Relaxed structures from a DFT study of interstitial H in amorphous In-Ga-Zn oxide (In:Ga:Zn = 2:3:1)

They can include metastable forms and reference structures, such as a clean host or a free molecule. Learned potentials proposed many of the starting structures, and made any amorphous part.

A periodic cell (Ga36HIn24O102Zn12, charge -1), relaxed in HSE06:
175
Lattice="13.0351 0 0 0 13.0351 0 0 0 13.0351" pbc="T T T"
Ga 1.683 1.072 0.034
Ga 8.627 4.314 0.019
O 0.703 7.892 0.024
O 11.322 6.856 0.168
Ga 5.564 3.35 0.306
O 5.556 9.949 0.321
O 3.511 0.887 0.371
O 6.845 4.626 0.528
Ga 3.629 5.646 0.511
Ga 0.113 6.167 0.585
O 8.555 10.303 0.896
O 8.46 0.077 0.955
O 12.547 4.342 1.034
In 6.832 11.546 0.996
O 8.02 7.575 1.24
Ga 4.365 8.762 1.235
O 11.731 9.67 1.246
In 0.257 11.107 1.224
Zn 9.746 6.63 1.291
O 1.983 5.592 1.376
Ga 12.028 1.264 1.467
O 0.778 1.717 1.522
O 9.626 4.733 1.476
O 11.775 12.51 1.723
In 9.946 11.63 1.852
Ga 4.342 1.071 2.009
O 5.463 2.558 1.976
O 4.618 5.426 2.043
In 6.522 6.261 2.038
In 1.224 3.68 2.121
O 5.838 12.966 2.087
Zn 7.279 1.312 2.156
O 2.92 8.687 2.418
O 12.943 6.878 2.523
O 5.701 8.182 2.501
O 11.004 2.172 2.685
In 11.149 4.255 2.783
O 2.901 2.785 2.938
In 11.627 8.453 2.898
In 8.28 9.061 2.859
In 1.9 7.041 3.048
O 9.846 7.445 3.101
O 7.3 10.92 3.124
O 1.188 11.303 3.061
Zn 4.461 3.934 3.201
O 8.129 2.409 3.422
O 10.108 10.154 3.397
O 3.735 0.272 3.546
O 9.429 12.877 3.554
O 0.004 4.125 3.736
O 7.423 5.624 3.755
Ga 9.71 1.608 3.876
In 2.628 10.086 4.002
Zn 5.332 12.102 3.95
Ga 2.647 1.509 4.288
Zn 5.613 8.746 4.392
O 12.462 9.477 4.433
O 4.579 10.399 4.392
Ga 8.176 11.912 4.429
Zn 7.225 3.8 4.469
O 0.933 0.947 4.584
O 10.215 4.745 4.627
O 2.315 5.663 4.565
Ga 0.551 12.19 4.612
In 8.962 6.501 4.816
O 5.289 3.759 4.872
O 7.617 8.648 4.875
Ga 0.643 5.075 5.128
O 2.058 8.3 5.053
Ga 10.98 10.526 5.112
O 6.759 12.837 5.1
O 11.852 12.158 5.183
O 10.328 1.942 5.58
O 5.16 7.373 5.743
O 9.158 10.991 5.737
O 1.854 11.267 5.672
O 2.828 2.293 5.932
H 10.167 7.475 5.905
O 12.878 6.518 6.003
Ga 9.892 3.659 6.106
In 3.222 6.878 6.148
In 0.217 8.633 6.097
Zn 0.708 2.07 6.191
Ga 4.194 3.506 6.26
O 8.062 3.743 6.258
Ga 7.946 9.71 6.36
Zn 11.131 0.403 6.539
O 0.457 3.972 6.58
O 8.07 6.66 6.775
O 4.447 12.827 6.808
O 11.571 9.828 6.874
O 6.48 10.688 6.881
Ga 6.269 12.57 6.879
Ga 3.107 11.545 6.99
O 3.338 4.935 7.109
Ga 6.295 6.971 7.127
O 12.682 1.083 7.415
O 10.805 4.516 7.517
Ga 12.134 5.818 7.544
O 5.003 2.711 7.7
Ga 9.447 7.423 7.733
O 7.116 0.865 7.822
In 7.023 3.207 7.928
O 8.93 9.264 7.901
O 3.639 9.984 7.858
O 0.955 8.635 8.014
Zn 10.287 10.826 7.974
O 9.995 12.687 7.968
O 5.914 5.465 8.103
In 1.708 4.194 8.238
O 3.428 7.242 8.238
O 11.207 7.272 8.229
In 3.741 1.224 8.355
O 6.281 8.413 8.355
Ga 5.41 10.039 8.405
O 2.505 12.555 8.412
O 9.126 2.456 8.624
Ga 8.719 0.685 8.671
O 1.885 2.214 8.688
O 0.341 5.589 8.924
Ga 4.248 5.681 8.945
Ga 2.571 8.745 9.014
In 12.256 8.961 9.033
Ga 0.327 1.3 9.067
O 5.865 11.654 9.186
In 10.685 3.477 9.335
O 8.829 6.971 9.504
Zn 7.746 8.74 9.599
O 11.326 10.636 9.735
O 3.005 4.553 9.846
O 7.05 3.775 9.913
O 12.286 2.423 10.042
Ga 2.191 11.87 10.058
O 0.624 12.884 10.141
O 1.801 10.105 10.165
In 7.197 5.789 10.359
O 8.153 0.382 10.493
O 3.999 1.711 10.471
O 5.104 6.122 10.546
Ga 0.687 6.472 10.549
O 4.588 9.362 10.526
O 2.104 7.664 10.607
Ga 7.003 11.905 10.555
O 12.262 7.681 10.717
O 8.001 10.354 10.787
O 11.064 4.676 10.905
Zn 7.296 2.264 11.004
Ga 3.098 3.229 11.118
In 10.38 6.633 11.084
Zn 9.902 10.52 11.064
Ga 5.005 7.758 11.31
O 6.877 7.849 11.28
O 3.527 12.139 11.277
In 12.398 11.933 11.356
Ga 4.621 0.591 11.852
O 1.559 2.534 11.934
O 0.639 5.306 11.925
O 8.657 5.752 11.909
O 10.081 8.722 11.862
Ga 1.668 9.049 11.889
Ga 4.388 10.606 11.937
In 12.548 3.48 11.958
O 10.492 12.088 12.044
O 0.012 10.123 12.15
O 5.927 12.163 12.059
O 8.771 2.713 12.203
O 5.951 1.869 12.333
In 9.601 0.873 12.415
O 3.975 4.063 12.618
In 8.07 8.798 12.599
Ga 11.954 8.613 12.686
O 11.502 1.755 12.796
O 0.839 12.524 12.845
O 3.027 9.765 12.92
O 4.33 7.286 13.015
